Relaxed surfaces of N4Hf2MgTi (P-6m2)

Miller indices refer to the conventional cell with roughly a = 3.1 Å, c = 20.4 Å. A slab's termination, or an adsorbate's site, needn't be the most stable one. Unless it was free, the lattice is the bulk crystal's, which may come from another functional.

A (10-10) slab (16 Hf, 8 Mg, 32 N and 8 Ti atoms), relaxed in r2SCAN with the first 40 atoms held:
64
Lattice="3.1215 0 0 0 20.7274 0 0 0 30.3185" pbc="T T F"
N 1.561 2.595 12.005
Ti 1.561 6.436 12.005
Ti 1.561 14.291 12.005
N 1.561 18.132 12.005
N 0 0 12.907
Mg 0 4.044 12.907
N 0 7.638 12.907
N 0 13.09 12.907
Mg 0 16.684 12.907
Hf 1.561 1.445 13.808
N 1.561 5.273 13.808
Hf 1.561 8.914 13.808
Hf 1.561 11.813 13.808
N 1.561 15.455 13.808
Hf 1.561 19.283 13.808
N 0 2.595 14.709
Ti 0 6.436 14.709
N 0 10.364 14.709
Ti 0 14.291 14.709
N 0 18.132 14.709
N 1.561 0 15.61
Mg 1.561 4.044 15.61
N 1.561 7.638 15.61
N 1.561 13.09 15.61
Mg 1.561 16.684 15.61
Hf 0 1.445 16.511
N 0 5.273 16.511
Hf 0 8.914 16.511
Hf 0 11.813 16.511
N 0 15.455 16.511
Hf 0 19.283 16.511
N 1.561 2.595 17.412
Ti 1.561 6.436 17.412
N 1.561 10.364 17.412
Ti 1.561 14.291 17.412
N 1.561 18.132 17.412
Mg 0 4.044 18.313
N 0 7.638 18.313
N 0 13.09 18.313
Mg 0 16.684 18.313
N 0 0 7.672
Hf 1.561 1.389 8.392
Hf 1.561 19.339 8.392
N 0 2.611 9.256
N 0 18.116 9.256
N 1.561 0 10.106
Mg 1.561 4.051 10.272
Mg 1.561 16.676 10.272
Hf 0 1.446 11.109
N 0 5.375 11.133
N 0 15.352 11.133
Hf 0 19.282 11.109
N 1.561 5.333 19.189
Hf 1.561 8.925 19.177
Hf 1.561 11.802 19.177
N 1.561 15.394 19.189
Ti 0 6.513 19.941
Ti 0 14.215 19.941
N 0 10.364 20.114
N 1.561 7.615 21.036
N 1.561 13.113 21.036
Hf 0 8.97 21.824
Hf 0 11.758 21.824
N 1.561 10.364 22.506

A (0001) slab (4 Hf, 2 Mg, 8 N and 2 Ti atoms), relaxed in r2SCAN with the first 8 atoms held:
16
Lattice="3.1215 0 0 -1.5607 2.7033 0 0 0 34.2791" pbc="T T F"
N 1.561 0.901 12.69
Mg 0 0 14.139
N 0 1.802 15.368
Ti 1.561 0.901 16.531
N 0 0 17.733
Hf 0 1.802 19.01
N 1.561 0.901 20.459
Hf 0 1.802 21.908
N 1.561 0.901 7.652
Hf 0 1.802 8.465
N 0 0 10.218
Hf 0 1.802 11.5
N 0 0 23.179
Ti 1.561 0.901 24.359
N 0 1.802 25.58
Mg 0 0 26.718

A (10-12) slab (16 Hf, 8 Mg, 32 N and 8 Ti atoms), relaxed in r2SCAN with the first 28 atoms held:
64
Lattice="3.1215 0 0 0 21.4209 0 0 0 27.6199" pbc="T T F"
Mg 0 2.548 11.549
N 0 17.09 11.618
Hf 0 10.521 11.767
Hf 1.561 21.227 11.765
Mg 1.561 15.461 12.124
N 1.561 8.891 12.273
N 0 6.026 12.456
N 1.561 3.51 12.732
N 0 14.045 12.686
N 0 0.692 12.928
N 1.561 19.374 13.145
Ti 1.561 12.691 13.264
Hf 1.561 7.034 13.651
Hf 0 17.749 13.652
N 0 11.301 13.833
Ti 0 4.408 13.897
Mg 1.561 1.866 14.165
N 1.561 16.408 14.233
Hf 1.561 9.839 14.382
Hf 0 20.544 14.381
Mg 0 14.779 14.74
N 0 8.209 14.888
N 1.561 5.343 15.072
N 0 2.828 15.347
N 1.561 13.362 15.301
N 1.561 0.009 15.543
N 0 18.692 15.76
Ti 0 12.009 15.88
N 1.561 4.691 7.918
Hf 0 18.288 7.919
N 1.561 19.891 8.197
Ti 0 5.373 8.723
N 1.561 17.128 8.691
Mg 1.561 3.042 9.145
Hf 0 21.086 9.07
Mg 0 15.845 9.549
N 1.561 1.044 9.936
N 1.561 6.692 9.883
N 0 4.028 10.192
N 1.561 14.48 10.204
Hf 1.561 18.399 10.633
Ti 0 13.359 10.845
N 0 20.047 10.827
Hf 0 7.582 10.932
N 1.561 11.879 11.221
Ti 1.561 5.047 11.4
Hf 0 6.375 16.242
Hf 1.561 16.983 16.334
Ti 1.561 3.917 16.431
N 1.561 10.639 16.42
Mg 0 1.076 16.611
N 0 15.712 16.838
Hf 0 9.178 16.955
Hf 1.561 20.026 17.234
Mg 1.561 14.156 17.307
N 1.561 7.568 17.503
N 0 4.629 17.723
N 0 12.661 17.856
N 0 20.99 17.966
Ti 1.561 11.332 18.288
Hf 1.561 5.773 18.801
N 0 9.988 19.074
Hf 1.561 8.475 19.513
N 0 6.971 19.811

A (10-11) slab (16 Hf, 8 Mg, 32 N and 8 Ti atoms), relaxed in r2SCAN with the first 33 atoms held:
64
Lattice="3.1215 0 0 1.5607 20.9029 0 0 0 28.8496" pbc="T T F"
N 3.121 4.762 11.756
N 1.561 12.63 11.873
Hf 3.121 8.373 12.227
N 1.561 1.991 12.303
Mg 1.561 16.194 12.338
Hf 3.121 11.248 12.602
Ti 1.561 5.799 12.8
N 1.561 20.204 12.861
N 3.121 14.859 13.073
N 1.561 9.694 13.308
Mg 3.121 3.31 13.384
Hf 3.121 18.655 13.568
N 3.121 6.874 13.849
Ti 1.561 13.588 13.816
Hf 1.561 0.617 13.941
N 1.561 17.397 14.313
N 1.561 4.413 14.437
N 3.121 12.281 14.554
Hf 1.561 8.024 14.908
N 3.121 1.641 14.984
Mg 3.121 15.845 15.019
Hf 1.561 10.898 15.282
Ti 3.121 5.45 15.481
N 3.121 19.854 15.542
N 1.561 14.509 15.753
N 3.121 9.344 15.988
Mg 1.561 2.961 16.065
Hf 1.561 18.305 16.248
N 1.561 6.525 16.529
Ti 3.121 13.239 16.496
Hf 3.121 0.267 16.622
N 3.121 17.048 16.993
N 3.121 4.063 17.117
N 3.121 0.137 7.712
Mg 3.121 4.317 8.114
Hf 1.561 1.596 8.186
Hf 3.121 19.597 8.306
N 1.561 18.202 8.922
N 1.561 5.236 9.227
N 3.121 2.357 9.561
Mg 3.121 16.529 9.748
N 3.121 20.484 10.248
Ti 3.121 6.079 10.318
N 1.561 15.149 10.476
Mg 1.561 3.616 10.685
Hf 1.561 18.967 10.906
Hf 3.121 0.993 11.151
N 1.561 7.281 11.195
Ti 3.121 14.02 11.297
N 3.121 17.694 11.647
N 1.561 11.942 17.209
N 1.561 1.167 17.418
Hf 3.121 7.68 17.549
Mg 1.561 15.594 17.628
Hf 3.121 10.545 17.918
Ti 1.561 5.114 17.968
N 3.121 14.117 18.379
N 1.561 8.981 18.658
Ti 1.561 12.862 18.972
N 3.121 6.158 19.211
N 3.121 11.609 19.925
Hf 1.561 7.382 20.187
Hf 1.561 10.157 20.527
N 3.121 8.679 21.028

A (0001) slab (16 Hf, 8 Mg, 32 N and 8 Ti atoms), relaxed in r2SCAN with the first 36 atoms held:
64
Lattice="6.2429 0 0 -3.1215 5.4065 0 0 0 35.7274" pbc="T T F"
Hf 0 1.802 12.371
Hf 3.121 1.802 12.371
Hf -1.561 4.505 12.371
Hf 1.561 4.505 12.371
N 1.561 0.901 13.82
N 4.682 0.901 13.82
N 0 3.604 13.82
N 3.121 3.604 13.82
Hf 0 1.802 15.27
Hf 3.121 1.802 15.27
Hf -1.561 4.505 15.27
Hf 1.561 4.505 15.27
N 0 0 16.546
N 3.121 0 16.546
N -1.561 2.703 16.546
N 1.561 2.703 16.546
Ti 1.561 0.901 17.748
Ti 4.682 0.901 17.748
Ti 0 3.604 17.748
Ti 3.121 3.604 17.748
N 0 1.802 18.911
N 3.121 1.802 18.911
N -1.561 4.505 18.911
N 1.561 4.505 18.911
Mg 0 0 20.14
Mg 3.121 0 20.14
Mg -1.561 2.703 20.14
Mg 1.561 2.703 20.14
N 1.561 0.901 21.589
N 4.682 0.901 21.589
N 0 3.604 21.589
N 3.121 3.604 21.589
Hf 0 1.802 22.739
Hf 3.121 1.802 22.739
Hf -1.561 4.505 22.739
Hf 1.561 4.505 22.739
Mg 0.064 0.037 7.604
Mg 3.057 0.037 7.604
Mg 1.561 2.629 7.604
N 1.561 4.505 8.58
N 0.041 1.778 8.791
N 3.08 1.778 8.791
N -1.561 4.553 8.791
Ti 4.682 0.982 9.837
Ti -0.07 3.564 9.837
Ti 3.192 3.564 9.837
Ti 1.561 0.901 9.978
N -1.561 2.703 11.088
N 1.561 2.721 11.105
N 0.015 5.398 11.105
N 3.106 5.398 11.105
N -1.561 2.703 24.102
N 1.561 2.717 24.162
N 0.012 5.4 24.162
N 3.11 5.4 24.162
Hf 0.026 1.787 25.657
Hf 3.095 1.787 25.657
Hf -1.561 4.536 25.657
Hf 1.561 4.505 25.873
N 1.561 0.901 26.57
N 4.682 0.971 26.719
N -0.061 3.569 26.719
N 3.182 3.569 26.719
Mg -1.561 2.703 27.93
